Relaxed point defects in Re2RhPt8 (C2/m)

Each is one defect in a periodic cell, named by the atoms that it adds and removes. Nearby atoms may have rearranged, and its site needn't be the most stable one. Unless it was free, the lattice is the bulk crystal's, which may come from another functional.

One interstitial Be atom (BePt48Re12Rh6), relaxed in r2SCAN with the lattice free:
67
Lattice="-5.4945 -5.8316 -6.0491 5.4945 -5.8316 6.0491 -14.1707 0 -0.0162" pbc="T T T"
Pt -8.207 -5.849 -5.576
Pt -10.896 -5.839 -4.871
Pt -13.713 -5.828 -4.449
Re -9.319 -7.775 -3.769
Re -16.416 -5.844 -3.785
Re -9.329 -3.902 -3.799
Pt -11.959 -7.791 -3.286
Pt -4.869 -5.873 -3.309
Pt -11.962 -3.902 -3.282
Pt -14.753 -7.762 -2.773
Pt -7.663 -5.845 -2.795
Pt -14.74 -3.902 -2.802
Re -3.206 -7.792 -2.297
Re -10.303 -5.861 -2.312
Re -3.186 -3.902 -2.302
Pt -5.855 -3.902 -1.767
Pt -12.999 -9.734 -1.599
Pt -5.909 -7.808 -1.632
Pt -13.003 -5.845 -1.62
Pt -13.003 -1.959 -1.62
Pt -1.629 -9.734 -1.195
Pt -8.726 -7.797 -1.211
Pt -1.627 -5.84 -1.196
Pt -8.843 -3.902 -1.236
Pt -1.627 -1.965 -1.196
Pt -4.326 -9.734 -0.498
Pt -11.415 -7.787 -0.506
Pt -4.322 -5.853 -0.515
Pt -11.444 -3.902 -0.491
Pt -4.322 -1.951 -0.515
Rh -7.064 -9.734 -0.016
Rh -14.149 -7.784 -0.024
Rh -7.064 -6.002 -0.016
Rh -14.149 -3.902 -0.024
Be -7.064 -3.902 -0.016
Rh -7.064 -1.802 -0.016
Rh -14.149 -0.021 -0.024
Pt -9.801 -9.734 0.466
Pt -2.712 -7.787 0.473
Pt -9.805 -5.853 0.482
Pt -2.683 -3.902 0.458
Pt -9.805 -1.951 0.482
Pt -12.499 -9.734 1.163
Pt -5.402 -7.797 1.178
Pt -12.5 -5.84 1.164
Pt -5.284 -3.902 1.204
Pt -12.5 -1.965 1.164
Pt -1.128 -9.734 1.566
Pt -8.219 -7.808 1.6
Pt -1.124 -5.845 1.588
Pt -1.124 -1.959 1.588
Pt -8.273 -3.902 1.734
Re -10.921 -7.792 2.264
Re -3.824 -5.861 2.28
Re -10.942 -3.902 2.27
Pt 0.626 -7.762 2.74
Pt -6.465 -5.845 2.763
Pt 0.612 -3.902 2.769
Pt -2.168 -7.791 3.254
Pt -9.259 -5.873 3.276
Pt -2.166 -3.902 3.25
Re -4.809 -7.775 3.737
Re 2.288 -5.844 3.752
Re -4.799 -3.902 3.766
Pt -0.414 -5.828 4.417
Pt -3.231 -5.839 4.838
Pt -5.921 -5.849 5.543
